Relaxed structures: amorphous Ba0.8Zr0.2O1.2 on GaN

The learned potential PET-MAD made the insulator by melting and quenching. DFT then relaxed each cell, the stacks only partly.

A periodic stack with two interfaces, and hydrogen caps where the channel is cut (Ba36Ga120H18N120O63Zr9), relaxed in r2SCAN:
366
Lattice="9.5674 5.5237 0 -9.5674 5.5237 0 0 0 52.701" pbc="T T T"
Ga -3.33 5.669 0.076
Ga -4.707 8.1 0.102
Ga -6.37 5.551 0.388
N -1.709 4.623 0.527
N 1.538 4.663 0.528
N 6.334 7.296 0.525
Ga -1.533 8.318 0.503
N -0.013 1.883 0.554
N 4.773 4.484 0.594
N 3.216 7.379 0.623
N 1.603 10.115 0.64
N 3.152 1.877 0.674
N 8.024 4.65 0.665
N 0.035 7.352 0.696
N -4.789 4.628 0.761
N -3.101 7.407 0.862
Ga -0.002 1.859 2.514
Ga -1.603 4.598 2.517
Ga 1.587 4.613 2.504
Ga 6.376 7.358 2.506
Ga 3.172 1.872 2.632
Ga 4.781 4.597 2.551
Ga 7.974 4.649 2.628
Ga 0.034 7.338 2.639
Ga 3.2 7.365 2.555
Ga 1.574 10.112 2.609
Ga -4.771 4.587 2.673
Ga -3.195 7.36 2.746
N 0 0 3.237
N -4.784 2.762 3.237
N -1.595 2.762 3.237
N 1.595 2.762 3.237
N 4.784 2.762 3.237
N -6.378 5.524 3.237
N -3.189 5.524 3.237
N 0 5.524 3.237
N 3.189 5.524 3.237
N 6.378 5.524 3.237
N -1.595 8.286 3.237
N 1.595 8.286 3.237
Ga 0 0 5.194
Ga -4.784 2.762 5.194
Ga -1.595 2.762 5.194
Ga 1.595 2.762 5.194
Ga 4.784 2.762 5.194
Ga -6.378 5.524 5.194
Ga -3.189 5.524 5.194
Ga 0 5.524 5.194
Ga 3.189 5.524 5.194
Ga 6.378 5.524 5.194
Ga -1.595 8.286 5.194
Ga 1.595 8.286 5.194
N -3.189 1.841 5.835
N 0 1.841 5.835
N 3.189 1.841 5.835
N -7.973 4.603 5.835
N -4.784 4.603 5.835
N -1.595 4.603 5.835
N 1.595 4.603 5.835
N 4.784 4.603 5.835
N 7.973 4.603 5.835
N -3.189 7.365 5.835
N 0 7.365 5.835
N 3.189 7.365 5.835
Ga -3.189 1.841 7.792
Ga 0 1.841 7.792
Ga 3.189 1.841 7.792
Ga -7.973 4.603 7.792
Ga -4.784 4.603 7.792
Ga -1.595 4.603 7.792
Ga 1.595 4.603 7.792
Ga 4.784 4.603 7.792
Ga 7.973 4.603 7.792
Ga -3.189 7.365 7.792
Ga 0 7.365 7.792
Ga 3.189 7.365 7.792
N 0 0 8.432
N -4.784 2.762 8.432
N -1.595 2.762 8.432
N 1.595 2.762 8.432
N 4.784 2.762 8.432
N -6.378 5.524 8.432
N -3.189 5.524 8.432
N 0 5.524 8.432
N 3.189 5.524 8.432
N 6.378 5.524 8.432
N -1.595 8.286 8.432
N 1.595 8.286 8.432
Ga 0 0 10.389
Ga -4.784 2.762 10.389
Ga -1.595 2.762 10.389
Ga 1.595 2.762 10.389
Ga 4.784 2.762 10.389
Ga -6.378 5.524 10.389
Ga -3.189 5.524 10.389
Ga 0 5.524 10.389
Ga 3.189 5.524 10.389
Ga 6.378 5.524 10.389
Ga -1.595 8.286 10.389
Ga 1.595 8.286 10.389
N -3.189 1.841 11.029
N 0 1.841 11.029
N 3.189 1.841 11.029
N -7.973 4.603 11.029
N -4.784 4.603 11.029
N -1.595 4.603 11.029
N 1.595 4.603 11.029
N 4.784 4.603 11.029
N 7.973 4.603 11.029
N -3.189 7.365 11.029
N 0 7.365 11.029
N 3.189 7.365 11.029
H -3.189 1.841 12.049
H 0 1.841 12.049
H 3.189 1.841 12.049
H -7.973 4.603 12.049
H -1.595 4.603 12.049
H 4.784 4.603 12.049
H -3.189 7.365 12.049
H 0 7.365 12.049
H 3.189 7.365 12.049
H -3.189 1.841 16.009
H 0 1.841 16.009
H 3.189 1.841 16.009
H -7.973 4.603 16.009
H -1.595 4.603 16.009
H 4.784 4.603 16.009
H -3.189 7.365 16.009
H 0 7.365 16.009
H 3.189 7.365 16.009
N -3.189 1.841 17.029
N 0 1.841 17.029
N 3.189 1.841 17.029
N -7.973 4.603 17.029
N -4.784 4.603 17.029
N -1.595 4.603 17.029
N 1.595 4.603 17.029
N 4.784 4.603 17.029
N 7.973 4.603 17.029
N -3.189 7.365 17.029
N 0 7.365 17.029
N 3.189 7.365 17.029
Ga 0 0 17.669
Ga -4.784 2.762 17.669
Ga -1.595 2.762 17.669
Ga 1.595 2.762 17.669
Ga 4.784 2.762 17.669
Ga -6.378 5.524 17.669
Ga -3.189 5.524 17.669
Ga 0 5.524 17.669
Ga 3.189 5.524 17.669
Ga 6.378 5.524 17.669
Ga -1.595 8.286 17.669
Ga 1.595 8.286 17.669
N 0 0 19.626
N -4.784 2.762 19.626
N -1.595 2.762 19.626
N 1.595 2.762 19.626
N 4.784 2.762 19.626
N -6.378 5.524 19.626
N -3.189 5.524 19.626
N 0 5.524 19.626
N 3.189 5.524 19.626
N 6.378 5.524 19.626
N -1.595 8.286 19.626
N 1.595 8.286 19.626
Ga -3.189 1.841 20.266
Ga 0 1.841 20.266
Ga 3.189 1.841 20.266
Ga -7.973 4.603 20.266
Ga -4.784 4.603 20.266
Ga -1.595 4.603 20.266
Ga 1.595 4.603 20.266
Ga 4.784 4.603 20.266
Ga 7.973 4.603 20.266
Ga -3.189 7.365 20.266
Ga 0 7.365 20.266
Ga 3.189 7.365 20.266
N -3.189 1.841 22.223
N 0 1.841 22.223
N 3.189 1.841 22.223
N -7.973 4.603 22.223
N -4.784 4.603 22.223
N -1.595 4.603 22.223
N 1.595 4.603 22.223
N 4.784 4.603 22.223
N 7.973 4.603 22.223
N -3.189 7.365 22.223
N 0 7.365 22.223
N 3.189 7.365 22.223
Ga 0 0 22.863
Ga -4.784 2.762 22.863
Ga -1.595 2.762 22.863
Ga 1.595 2.762 22.863
Ga 4.784 2.762 22.863
Ga -6.378 5.524 22.863
Ga -3.189 5.524 22.863
Ga 0 5.524 22.863
Ga 3.189 5.524 22.863
Ga 6.378 5.524 22.863
Ga -1.595 8.286 22.863
Ga 1.595 8.286 22.863
N 0 0 24.82
N -4.784 2.762 24.82
N -1.595 2.762 24.82
N 1.595 2.762 24.82
N 4.784 2.762 24.82
N -6.378 5.524 24.82
N -3.189 5.524 24.82
N 0 5.524 24.82
N 3.189 5.524 24.82
N 6.378 5.524 24.82
N -1.595 8.286 24.82
N 1.595 8.286 24.82
Ga -7.973 4.637 25.446
Ga 1.587 4.589 25.388
Ga -0.019 7.354 25.363
Ga 3.222 7.36 25.376
Ga -3.185 1.84 25.484
Ga 0 1.829 25.526
Ga 3.187 1.847 25.517
Ga -4.789 4.606 25.477
Ga -1.577 4.608 25.535
Ga 4.775 4.606 25.509
Ga -3.192 7.367 25.473
Ga -1.606 10.116 25.517
N 1.584 4.54 27.253
N 0.041 7.365 27.26
N 3.264 7.394 27.31
N -3.183 1.845 27.422
N -4.796 4.611 27.409
N -3.193 7.371 27.4
N 1.597 10.124 27.428
N -0.002 1.747 27.503
N 3.184 1.838 27.486
N 4.695 4.648 27.521
N -1.667 10.045 27.483
N -1.503 4.646 27.568
Ga 1.637 8.253 27.613
Ga 3.007 5.6 27.955
Ga -1.572 2.731 28.122
Ga -4.762 2.797 28.067
Ga 1.563 2.797 28.112
Ga -6.383 5.509 28.146
Ga -3.204 5.542 28.07
Ga 6.339 5.536 28.133
Ga 0.221 5.623 28.071
Ga -1.538 8.144 28.09
Ga -4.767 8.293 28.094
Ga -0.061 10.913 28.191
O 1.723 6.177 29.341
O -1.1 7.443 29.74
O 1.38 3.294 29.85
O -1.807 2.629 29.94
O -3.506 5.567 29.859
O 4.645 8.231 29.904
O -6.508 5.516 30.001
O 6.22 5.638 29.992
O -4.593 8.29 29.958
O -0.08 10.386 29.95
Ba 1.226 8.31 30.854
Zr -5.007 6.533 30.959
Zr 6.085 7.43 30.971
Ba -1.475 4.946 31.068
Ba 3.25 4.453 31.164
Ba 0.768 1.327 31.275
Ba -2.261 9.156 31.259
O 3.184 2.083 31.994
O 4.677 6.652 32.413
O -2.631 2.959 32.527
O -3.954 6.055 32.613
O -0.303 7.963 32.795
O 6.981 4.928 33.632
Ba -4.792 3.813 33.77
O 0.781 0.763 33.893
Zr 5.267 5.758 34.108
Ba -1.682 6.36 34.278
Ba -6.456 7.285 34.445
O 3.782 4.519 34.487
Ba -0.371 9.731 34.635
Ba -1.138 2.274 34.664
O -0.158 4.494 34.684
O 5.583 7.315 35.298
O -5.309 5.124 35.848
Ba 1.821 5.14 36.124
O -1.926 7.53 36.442
O 2.367 2.369 36.877
O 0.962 7.81 37.155
Ba -7.419 4.703 37.335
Ba -4.233 7.081 37.307
O -0.392 10.341 37.369
Ba -4.49 2.597 37.797
Zr -0.845 8.477 37.86
O 3.852 5.853 38.203
O -2.779 9.23 38.643
Zr 2.306 2.662 38.793
O 4.181 3.031 39.208
O 1.054 4.066 39.177
Zr 5.285 4.884 39.259
O 6.316 6.672 39.408
O -4.169 5.676 39.502
Ba 1.69 6.568 39.496
O 3.235 9.15 39.482
O -7.545 6.35 39.676
Ba 8.626 5.751 39.826
O -0.477 8.202 39.867
Zr -5.84 5.345 40.454
Ba -3.123 7.655 40.907
O 5.458 4.623 41.24
Ba 4.762 7.362 41.772
O -5.504 6.891 41.895
O 2.299 6.603 41.961
O -5.825 4.3 42.245
Ba 1.119 8.96 42.176
O -0.02 0.244 42.26
Ba 1.422 2.136 42.493
Ba 4.593 4.028 43.615
Ba 0.784 5.704 43.624
Zr -5.196 5.706 43.683
O -3.304 6.174 43.999
O 5.743 6.872 43.957
Ba 8.005 5.984 44.327
O -0.132 2.86 44.491
O 0.4 8.074 44.481
O -6.359 7.128 44.579
O 2.65 4.929 44.945
O -5.367 4.414 45.244
Ba -2.683 3.54 45.43
O 6.455 3.98 45.351
Ba -1.656 7.413 45.857
Ba 3.999 6.921 45.999
Ba 1.728 2.972 46.161
Ba 1.536 9.802 46.285
Ba -4.812 6.492 46.905
O 6.691 6.745 47.061
Zr 6.522 4.665 47.205
O -2.469 5.221 47.25
O -0.971 9.988 47.542
O 4.559 5.033 47.837
O -7.163 6.434 47.817
O 2.533 8.248 47.908
O -3.21 8.324 48.142
Ba 0.06 1.629 49.23
Ba 1.68 6.26 49.353
Ba 5.571 6.936 49.593
Ba -2.596 4.983 49.725
Ba 4.267 3.364 49.758
Ba -6.859 4.519 49.779
Ba -1.144 8.848 49.864
O -1.751 2.718 50.688
O 1.826 2.773 50.725
O 6.477 4.821 50.838
O 3.526 5.653 50.835
O -0.531 5.942 50.786
O 0.21 10.877 50.816
O -4.783 3.451 50.9
O 1.412 8.201 50.861
O -4.283 6.733 51.388
Ga -1.655 2.742 52.507
Ga 1.575 2.822 52.509
Ga -0.109 5.571 52.529
Ga 0.042 0.037 52.602
Ga -4.798 2.836 52.622
Ga 6.369 5.394 52.573
Ga 3.218 5.533 52.613
Ga 1.608 8.246 52.647

A periodic stack with two interfaces, and hydrogen caps where the channel is cut (Ba36Ga120H18N120O63Zr9), relaxed in r2SCAN:
366
Lattice="9.5674 5.5237 0 -9.5674 5.5237 0 0 0 53.1293" pbc="T T T"
Ga -1.572 2.752 -0.005
Ga 4.785 8.275 0.304
N -0.043 7.406 0.533
Ga -4.801 8.225 0.495
N 0.043 1.86 0.582
N -4.796 4.617 0.608
N -1.594 4.602 0.628
N 1.682 4.672 0.556
N 7.913 4.698 0.562
N 1.587 10.085 0.572
N -3.176 1.841 0.676
N -6.42 7.335 0.674
N -3.17 7.342 0.671
N 3.218 7.355 0.737
N 4.779 4.522 0.812
Ga 0.008 1.836 2.542
Ga 1.605 4.614 2.532
Ga 7.972 4.62 2.529
Ga -0.004 7.372 2.511
Ga 1.587 10.115 2.524
Ga -3.171 1.836 2.629
Ga 3.149 1.823 2.632
Ga -4.789 4.624 2.594
Ga -1.588 4.602 2.565
Ga -3.152 7.351 2.635
Ga 3.172 7.361 2.65
Ga 4.782 4.618 2.706
N 0 0 3.237
N -4.784 2.762 3.237
N -1.595 2.762 3.237
N 1.595 2.762 3.237
N 4.784 2.762 3.237
N -6.378 5.524 3.237
N -3.189 5.524 3.237
N 0 5.524 3.237
N 3.189 5.524 3.237
N 6.378 5.524 3.237
N -1.595 8.286 3.237
N 1.595 8.286 3.237
Ga 0 0 5.194
Ga -4.784 2.762 5.194
Ga -1.595 2.762 5.194
Ga 1.595 2.762 5.194
Ga 4.784 2.762 5.194
Ga -6.378 5.524 5.194
Ga -3.189 5.524 5.194
Ga 0 5.524 5.194
Ga 3.189 5.524 5.194
Ga 6.378 5.524 5.194
Ga -1.595 8.286 5.194
Ga 1.595 8.286 5.194
N -3.189 1.841 5.835
N 0 1.841 5.835
N 3.189 1.841 5.835
N -7.973 4.603 5.835
N -4.784 4.603 5.835
N -1.595 4.603 5.835
N 1.595 4.603 5.835
N 4.784 4.603 5.835
N 7.973 4.603 5.835
N -3.189 7.365 5.835
N 0 7.365 5.835
N 3.189 7.365 5.835
Ga -3.189 1.841 7.792
Ga 0 1.841 7.792
Ga 3.189 1.841 7.792
Ga -7.973 4.603 7.792
Ga -4.784 4.603 7.792
Ga -1.595 4.603 7.792
Ga 1.595 4.603 7.792
Ga 4.784 4.603 7.792
Ga 7.973 4.603 7.792
Ga -3.189 7.365 7.792
Ga 0 7.365 7.792
Ga 3.189 7.365 7.792
N 0 0 8.432
N -4.784 2.762 8.432
N -1.595 2.762 8.432
N 1.595 2.762 8.432
N 4.784 2.762 8.432
N -6.378 5.524 8.432
N -3.189 5.524 8.432
N 0 5.524 8.432
N 3.189 5.524 8.432
N 6.378 5.524 8.432
N -1.595 8.286 8.432
N 1.595 8.286 8.432
Ga 0 0 10.389
Ga -4.784 2.762 10.389
Ga -1.595 2.762 10.389
Ga 1.595 2.762 10.389
Ga 4.784 2.762 10.389
Ga -6.378 5.524 10.389
Ga -3.189 5.524 10.389
Ga 0 5.524 10.389
Ga 3.189 5.524 10.389
Ga 6.378 5.524 10.389
Ga -1.595 8.286 10.389
Ga 1.595 8.286 10.389
N -3.189 1.841 11.029
N 0 1.841 11.029
N 3.189 1.841 11.029
N -7.973 4.603 11.029
N -4.784 4.603 11.029
N -1.595 4.603 11.029
N 1.595 4.603 11.029
N 4.784 4.603 11.029
N 7.973 4.603 11.029
N -3.189 7.365 11.029
N 0 7.365 11.029
N 3.189 7.365 11.029
H -3.189 1.841 12.049
H 0 1.841 12.049
H 3.189 1.841 12.049
H -7.973 4.603 12.049
H -1.595 4.603 12.049
H 4.784 4.603 12.049
H -3.189 7.365 12.049
H 0 7.365 12.049
H 3.189 7.365 12.049
H -3.189 1.841 16.009
H 0 1.841 16.009
H 3.189 1.841 16.009
H -7.973 4.603 16.009
H -1.595 4.603 16.009
H 4.784 4.603 16.009
H -3.189 7.365 16.009
H 0 7.365 16.009
H 3.189 7.365 16.009
N -3.189 1.841 17.029
N 0 1.841 17.029
N 3.189 1.841 17.029
N -7.973 4.603 17.029
N -4.784 4.603 17.029
N -1.595 4.603 17.029
N 1.595 4.603 17.029
N 4.784 4.603 17.029
N 7.973 4.603 17.029
N -3.189 7.365 17.029
N 0 7.365 17.029
N 3.189 7.365 17.029
Ga 0 0 17.669
Ga -4.784 2.762 17.669
Ga -1.595 2.762 17.669
Ga 1.595 2.762 17.669
Ga 4.784 2.762 17.669
Ga -6.378 5.524 17.669
Ga -3.189 5.524 17.669
Ga 0 5.524 17.669
Ga 3.189 5.524 17.669
Ga 6.378 5.524 17.669
Ga -1.595 8.286 17.669
Ga 1.595 8.286 17.669
N 0 0 19.626
N -4.784 2.762 19.626
N -1.595 2.762 19.626
N 1.595 2.762 19.626
N 4.784 2.762 19.626
N -6.378 5.524 19.626
N -3.189 5.524 19.626
N 0 5.524 19.626
N 3.189 5.524 19.626
N 6.378 5.524 19.626
N -1.595 8.286 19.626
N 1.595 8.286 19.626
Ga -3.189 1.841 20.266
Ga 0 1.841 20.266
Ga 3.189 1.841 20.266
Ga -7.973 4.603 20.266
Ga -4.784 4.603 20.266
Ga -1.595 4.603 20.266
Ga 1.595 4.603 20.266
Ga 4.784 4.603 20.266
Ga 7.973 4.603 20.266
Ga -3.189 7.365 20.266
Ga 0 7.365 20.266
Ga 3.189 7.365 20.266
N -3.189 1.841 22.223
N 0 1.841 22.223
N 3.189 1.841 22.223
N -7.973 4.603 22.223
N -4.784 4.603 22.223
N -1.595 4.603 22.223
N 1.595 4.603 22.223
N 4.784 4.603 22.223
N 7.973 4.603 22.223
N -3.189 7.365 22.223
N 0 7.365 22.223
N 3.189 7.365 22.223
Ga 0 0 22.863
Ga -4.784 2.762 22.863
Ga -1.595 2.762 22.863
Ga 1.595 2.762 22.863
Ga 4.784 2.762 22.863
Ga -6.378 5.524 22.863
Ga -3.189 5.524 22.863
Ga 0 5.524 22.863
Ga 3.189 5.524 22.863
Ga 6.378 5.524 22.863
Ga -1.595 8.286 22.863
Ga 1.595 8.286 22.863
N 0 0 24.82
N -4.784 2.762 24.82
N -1.595 2.762 24.82
N 1.595 2.762 24.82
N 4.784 2.762 24.82
N -6.378 5.524 24.82
N -3.189 5.524 24.82
N 0 5.524 24.82
N 3.189 5.524 24.82
N 6.378 5.524 24.82
N -1.595 8.286 24.82
N 1.595 8.286 24.82
Ga -0.016 1.848 25.383
Ga 3.177 1.847 25.353
Ga -4.806 4.589 25.406
Ga -3.17 7.398 25.416
Ga -3.193 1.846 25.497
Ga -1.574 4.587 25.47
Ga 1.585 4.595 25.519
Ga 4.779 4.596 25.498
Ga 7.984 4.621 25.541
Ga 0.004 7.378 25.542
Ga 1.614 10.114 25.494
Ga 3.191 7.349 25.551
N 3.118 1.896 27.223
N -0.101 1.884 27.257
N -4.809 4.63 27.335
N -3.111 7.425 27.375
N 6.337 7.38 27.429
N 1.513 4.53 27.505
N 4.787 4.488 27.457
N -7.843 4.6 27.466
N -1.628 4.604 27.463
N 3.218 7.274 27.542
N 0.018 7.416 27.514
N 8.057 4.7 27.56
Ga -3.23 5.576 27.678
Ga -4.829 8.105 27.938
Ga 0.212 0.148 27.984
Ga 1.512 2.6 27.962
Ga -6.272 5.711 28.034
Ga -1.624 2.714 28.12
Ga -4.777 2.818 28.141
Ga 6.314 5.546 28.124
Ga 3.163 5.351 28.195
Ga -0.037 5.565 28.186
Ga 1.663 8.279 28.229
Ga -1.56 8.367 28.247
O 1.294 1.151 29.382
O -5.082 6.745 29.382
O -1.396 2.623 29.933
O -4.7 3.317 29.896
O 5.998 5.615 29.91
O 3.092 4.842 29.962
O -0.271 5.609 29.99
O 1.789 8.414 30.057
O -1.81 8.532 30.066
Ba -2.625 4.678 30.827
Ba 5.135 3.419 31.043
Ba 8.246 5.675 30.999
Ba 0.891 3.637 31.139
Ba -6.698 5.02 31.209
Ba 4.07 6.862 31.187
Ba 0.031 7.63 31.599
O 0.754 10.298 32.675
O 3.065 3.059 32.797
O -1.135 4.156 32.815
O 6.151 5.308 32.819
O -4.974 4.095 33.174
O 2.088 6.073 33.589
Ba -2.874 2.734 33.803
Zr 2.802 4.337 34.25
Ba 0.448 0.845 34.608
Zr 6.369 4.529 34.617
O -2.595 8.182 34.578
Ba 2.722 8.697 34.637
Ba -4.223 6.079 35.017
O 4.484 4.453 35.395
Ba -0.446 5.568 35.356
O 1.496 3.594 35.507
O 7.461 5.907 35.538
O -2.62 4.246 35.744
O -7.477 5.373 36.041
O 3.883 7.951 36.74
Ba 2.739 1.965 37.445
Ba -3.297 2.466 37.367
O 0.035 7.137 37.444
O -4.257 6.731 37.484
Ba 3.48 5.59 37.853
Ba 1.811 8.893 38.092
Ba -2.172 8.702 38.176
O 5.497 4.844 39.058
Zr -4.149 5.74 39.191
O 2.085 3.589 39.274
O -3.271 3.958 39.499
Ba 0.357 5.522 39.578
O 2.388 7.091 39.711
O -6.038 5.991 39.76
O -0.889 10.083 40.098
O -3.026 7.008 40.182
Ba 4.203 3.095 40.701
Ba 6.686 6.09 40.823
Ba 0.904 0.587 40.925
Ba 2.419 7.775 42.042
Ba -2.655 4.201 42.11
O 0.303 6.161 42.064
Ba -1.364 8.194 42.132
O -0.827 2.187 42.335
O 5.942 4.282 42.389
O -4.721 3.1 42.917
O 1.191 10.147 42.906
O 3.502 2.779 43.28
Ba 1.065 3.887 43.287
O -3.436 6.819 43.526
Zr 5.274 3.363 44.011
Ba -5.963 5.178 43.964
Ba -0.569 0.594 44.405
O -2.141 8.95 44.904
Ba 4.991 7.453 45.206
O 0.685 2.611 45.347
O 4.775 4.806 45.31
Zr -2.79 6.545 45.402
O -3.58 4.739 45.733
O -0.888 6.127 45.705
O 2.938 8.872 45.742
Ba 0.349 8.372 46.088
O -4.157 7.821 46.229
O 7.172 6.243 46.436
Ba -1.268 3.504 46.678
Zr 6.509 4.338 46.759
Ba 2.867 3.248 46.898
Ba -5.598 4.671 47.706
O -1.474 9.192 47.796
O 5.366 4.625 48.423
O -6.285 6.978 48.661
O 1.938 4.935 48.767
O 1.57 10.13 48.791
O -1.182 4.551 48.929
O 0.37 2.13 48.982
O -3.901 3.142 49.104
Ba 7.785 5.988 49.443
Ba 3.791 6.619 49.588
Zr -7.806 6.256 49.849
Zr 0.669 3.979 49.867
Ba -0.002 8.196 49.899
Ba -4.412 8.027 50.075
Zr -2.598 4.1 50.202
O 1.83 2.898 51.218
O -9.427 5.505 51.158
O -1.855 2.628 51.307
O -0.136 5.257 51.259
O -3.333 5.617 51.261
O -6.372 5.835 51.251
O 2.079 7.709 51.324
O -2.106 8.649 51.258
O 4.825 5.87 51.786
Ga 0.011 0.006 52.974
Ga 1.632 2.81 53.032
Ga -6.415 5.513 53.009
Ga 0.013 5.538 53.036
Ga 1.66 8.221 53.007
Ga -1.669 8.376 52.994
Ga -3.18 5.533 53.09
Ga 6.211 5.537 53.123
Ga 3.363 5.582 53.115
